Relaxed structures: Au(001) on TiN(001) (rock salt structure)

The metal film is strained to fit the substrate, and the learned potential PET-MAD placed it. DFT then relaxed the substrate's upper half and the film's two nearest planes, with the rest of the film rigid.

The substrate's slab alone (36 N and 36 Ti atoms), relaxed in r2SCAN+rVV10:
72
Lattice="8.9629 0 0 0 8.9629 0 0 0 26.5625" pbc="T T F"
N 0 0 5.5
N 2.987 0 5.5
N 5.975 0 5.5
N 0 2.987 5.5
N 2.987 2.987 5.5
N 5.975 2.987 5.5
N 0 5.975 5.5
N 2.987 5.975 5.5
N 5.975 5.975 5.5
Ti 1.494 1.493 5.66
Ti 4.481 1.493 5.66
Ti 7.469 1.493 5.66
Ti 1.494 4.481 5.66
Ti 4.481 4.481 5.66
Ti 7.469 4.481 5.66
Ti 1.494 7.469 5.66
Ti 4.481 7.469 5.66
Ti 7.469 7.469 5.66
Ti 0 0 7.657
Ti 2.988 0 7.657
Ti 5.975 0 7.657
N 1.494 1.494 7.657
N 4.481 1.494 7.657
N 7.469 1.494 7.657
Ti 0 2.988 7.657
Ti 2.988 2.988 7.657
Ti 5.975 2.988 7.657
N 1.494 4.481 7.657
N 4.481 4.481 7.657
N 7.469 4.481 7.657
Ti 0 5.975 7.657
Ti 2.988 5.975 7.657
Ti 5.975 5.975 7.657
N 1.494 7.469 7.657
N 4.481 7.469 7.657
N 7.469 7.469 7.657
Ti 1.494 1.494 9.741
Ti 4.482 1.494 9.741
Ti 7.47 1.494 9.741
Ti 1.494 4.481 9.741
Ti 4.482 4.481 9.741
Ti 7.47 4.481 9.741
Ti 1.494 7.469 9.741
Ti 4.482 7.469 9.741
Ti 7.47 7.469 9.741
N 0.001 0 9.784
N 2.988 0 9.784
N 5.976 0 9.784
N 0.001 2.988 9.784
N 2.988 2.988 9.784
N 5.976 2.988 9.784
N 0.001 5.975 9.784
N 2.988 5.975 9.784
N 5.976 5.975 9.784
Ti 0.001 0 11.765
Ti 2.988 0 11.765
Ti 5.976 0 11.765
Ti 0.001 2.988 11.765
Ti 2.988 2.988 11.765
Ti 5.976 2.988 11.765
Ti 0.001 5.975 11.765
Ti 2.988 5.975 11.765
Ti 5.976 5.975 11.765
N 1.494 1.494 11.921
N 4.482 1.494 11.921
N 7.47 1.494 11.921
N 1.494 4.482 11.921
N 4.482 4.482 11.921
N 7.47 4.482 11.921
N 1.494 7.469 11.921
N 4.482 7.469 11.921
N 7.47 7.469 11.921

The strained film alone (40 Au atoms), relaxed in r2SCAN+rVV10:
40
Lattice="8.9629 0 0 0 8.9629 0 0 0 26.5625" pbc="T T F"
Au 8.328 0.673 14.042
Au 2.054 1.569 14.042
Au 4.743 2.465 14.042
Au 7.431 3.361 14.042
Au 1.157 4.258 14.042
Au 3.846 5.154 14.042
Au 6.535 6.05 14.042
Au 0.261 6.947 14.042
Au 2.95 7.843 14.042
Au 5.639 8.739 14.042
Au 3.847 0.674 16.151
Au 6.536 1.57 16.151
Au 0.262 2.466 16.151
Au 2.951 3.363 16.151
Au 5.64 4.259 16.151
Au 8.329 5.155 16.151
Au 2.055 6.051 16.151
Au 4.743 6.948 16.151
Au 7.432 7.844 16.151
Au 1.158 8.74 16.151
Au 8.332 0.678 18.293
Au 2.058 1.574 18.293
Au 4.747 2.471 18.293
Au 7.436 3.367 18.293
Au 1.162 4.263 18.293
Au 3.851 5.16 18.293
Au 6.54 6.056 18.293
Au 0.266 6.952 18.293
Au 2.955 7.848 18.293
Au 5.644 8.745 18.293
Au 3.851 0.678 20.343
Au 6.54 1.574 20.343
Au 0.266 2.471 20.343
Au 2.955 3.367 20.343
Au 5.644 4.263 20.343
Au 8.332 5.16 20.343
Au 2.058 6.056 20.343
Au 4.747 6.952 20.343
Au 7.436 7.848 20.343
Au 1.162 8.745 20.343
